Relaxed structures: Cmce KO(010) on Fm-3m KBr(100)

1 cell of KO(010) on 2 of KBr(100), with [100] along [001]; the film is strained by +1.9% and −1.8% in the plane and −0.2% along its normal. The learned potential PET-MAD placed the film on the substrate, for up to three pairs of terminations. DFT then relaxed up to 6 Å on each side of the interface, with the rest of the substrate held and the rest of the film rigid, and the same atoms of each slab alone.

The interface (12 Br, 36 K and 24 O atoms), relaxed in r2SCAN+rVV10:
72
Lattice="4.6282 4.6282 0 -4.6282 4.6282 0 0 0 51.2" pbc="T T F"
K -2.313 2.314 6.712
Br 0 4.626 6.695
K -2.313 6.942 6.712
Br 0 9.254 6.695
Br 2.309 2.313 9.976
K -4.617 4.636 9.966
K 0.012 4.636 9.966
Br 2.309 6.941 9.976
Br 0 0 13.246
K -2.314 2.314 13.246
K 2.314 2.314 13.246
Br 0 4.628 13.246
K 0 0 16.519
Br -2.314 2.314 16.519
Br 2.314 2.314 16.519
K 0 4.628 16.519
Br 0.06 4.55 19.802
Br 4.576 4.661 19.806
K -2.255 6.863 19.779
K 2.262 6.975 19.776
Br -2.112 6.701 23
Br 2.127 7.09 22.994
K 0.272 4.315 23.144
K 4.369 4.847 23.153
K -2.303 4.576 25.463
K 0.018 6.883 25.462
O 0.236 4.341 25.725
O 4.414 4.794 25.728
O -0.307 4.885 27.017
O 0.331 8.878 27.019
K 0.013 2.253 27.34
K 2.326 4.566 27.339
K 0.01 6.881 28.748
K -2.3 4.561 28.757
O 2.019 2.551 29.156
O 2.631 6.573 29.157
O -1.985 6.579 30.39
O 2.007 7.173 30.39
K 0.012 2.247 30.873
K 2.326 4.561 30.868
K -2.302 4.561 32.118
K 0.011 6.875 32.123
O 0.33 4.265 32.603
O 4.32 4.857 32.602
O -0.307 4.859 33.84
O 0.329 8.893 33.84
K 0.011 2.247 34.318
K 2.326 4.561 34.323
K -2.303 4.561 35.573
K 0.012 6.875 35.569
O 2.006 2.543 36.052
O 2.644 6.579 36.053
O -1.985 6.579 37.29
O 2.007 7.173 37.29
K 0.012 2.247 37.773
K 2.326 4.561 37.769
K -2.302 4.561 39.019
K 0.011 6.875 39.023
O 0.33 4.265 39.503
O 4.32 4.857 39.502
O -0.302 4.873 40.733
O 0.321 8.88 40.735
K 0.014 2.248 41.13
K 2.324 4.565 41.139
K -2.298 4.566 42.546
K 0.014 6.882 42.547
O 1.942 2.624 42.877
O 2.704 6.497 42.878
O -2.089 6.672 44.147
O 2.119 7.094 44.148
K 0.015 2.23 44.5
K 2.312 4.568 44.495

The strained slab of Cmce KO(010) alone (24 K and 24 O atoms), relaxed in r2SCAN+rVV10:
48
Lattice="4.6282 4.6282 0 -4.6282 4.6282 0 0 0 32" pbc="T T F"
K -2.291 3.71 6.492
K -0.846 6.89 6.495
O -0.064 0.106 6.722
O 0.181 4.491 6.724
O -0.511 4.801 8.026
O 0.252 8.672 8.024
K 0.13 2.187 8.323
K 2.265 4.68 8.322
K -2.354 4.548 9.749
K 0.002 6.824 9.739
O 2.011 2.55 10.148
O 2.635 6.56 10.148
O -1.984 6.575 11.376
O 2.008 7.169 11.377
K 0.013 2.243 11.859
K 2.327 4.557 11.855
K -2.301 4.557 13.105
K 0.012 6.871 13.109
O 0.332 4.261 13.589
O 4.321 4.853 13.588
O -0.306 4.855 14.827
O 0.33 8.889 14.826
K 0.013 2.243 15.305
K 2.327 4.557 15.31
K -2.302 4.557 16.559
K 0.013 6.871 16.555
O 2.007 2.539 17.039
O 2.646 6.575 17.039
O -1.984 6.575 18.276
O 2.008 7.169 18.277
K 0.013 2.243 18.76
K 2.327 4.557 18.755
K -2.301 4.557 20.005
K 0.012 6.871 20.009
O 0.332 4.261 20.489
O 4.321 4.853 20.489
O -0.3 4.869 21.72
O 0.322 8.877 21.721
K 0.015 2.244 22.116
K 2.326 4.561 22.125
K -2.297 4.562 23.533
K 0.016 6.878 23.533
O 1.943 2.62 23.864
O 2.706 6.493 23.865
O -2.088 6.668 25.133
O 2.121 7.09 25.134
K 0.016 2.226 25.486
K 2.313 4.564 25.482
